Relaxed structures: Fm-3m YH2(111) on Pnma TiSi(001)

2 cells of YH2(111) on 1 of TiSi(001), with [10-1] along [010]; the film is strained by +2.2% and −1.2% in the plane and +0.0% along its normal. The learned potential PET-MAD placed the film on the substrate, for up to three pairs of terminations. DFT then relaxed up to 6 Å on each side of the interface, with the rest of the substrate held and the rest of the film rigid, and the same atoms of each slab alone.

The interface (16 H, 10 Si, 10 Ti and 8 Y atoms), relaxed in r2SCAN+rVV10:
44
Lattice="3.6269 0 0 0 6.4998 0 0 0 38.4" pbc="T T F"
Si 2.719 0.216 7.654
Ti 0.904 1.908 7.753
Si 2.718 3.554 8.579
Ti 0.905 5.382 8.814
Ti 2.719 1.163 10.102
Si 0.906 2.981 10.137
Si 0.906 6.213 11.213
Ti 2.72 4.403 11.262
Ti 0.907 2.107 12.55
Si 2.72 0.286 12.632
Si 2.72 3.536 13.682
Ti 0.907 5.351 13.747
Ti 2.72 1.164 15.045
Si 0.906 2.974 15.132
Si 0.906 6.237 16.143
Ti 2.72 4.383 16.276
Ti 0.905 2.119 17.539
Si 2.719 0.307 17.671
Ti 0.905 5.241 18.492
Si 2.719 3.412 18.798
H 0.904 5.822 20.287
Y 2.718 0.605 20.687
Y 0.904 3.704 21.084
H 0.904 1.465 21.559
H 2.717 4.988 21.724
H 2.718 2.612 21.842
H 2.716 0.521 23.08
H 0.903 3.834 23.266
Y 0.902 1.624 23.899
Y 2.716 4.954 23.957
H 2.716 2.754 24.639
H 0.903 6.027 24.623
H 0.904 1.679 26.14
H 2.717 4.928 26.14
Y 2.715 2.779 26.88
Y 0.902 6.029 26.88
H 2.717 0.631 27.645
H 0.903 3.881 27.645
H 2.72 2.789 29.172
H 0.907 6.039 29.172
Y 2.723 0.638 29.84
Y 0.909 3.888 29.84
H 0.91 1.732 30.764
H 2.723 4.982 30.764

The strained slab of Fm-3m YH2(111) alone (16 H and 8 Y atoms), relaxed in r2SCAN+rVV10:
24
Lattice="3.6269 0 0 0 6.4998 0 0 0 24" pbc="T T F"
H 2.714 2.736 6.673
H 0.901 5.986 6.673
Y 2.714 0.579 7.611
Y 0.901 3.829 7.611
H 0.901 1.688 8.219
H 2.714 4.938 8.219
H 2.715 0.607 9.771
H 0.901 3.856 9.771
Y 0.902 1.714 10.502
Y 2.715 4.964 10.502
H 2.715 2.814 11.263
H 0.902 6.064 11.263
H 0.904 1.729 12.748
H 2.717 4.979 12.748
Y 2.715 2.829 13.488
Y 0.902 6.079 13.488
H 2.717 0.681 14.253
H 0.904 3.931 14.253
H 2.721 2.839 15.779
H 0.907 6.089 15.779
Y 2.723 0.688 16.448
Y 0.909 3.938 16.448
H 0.91 1.783 17.372
H 2.724 5.032 17.372
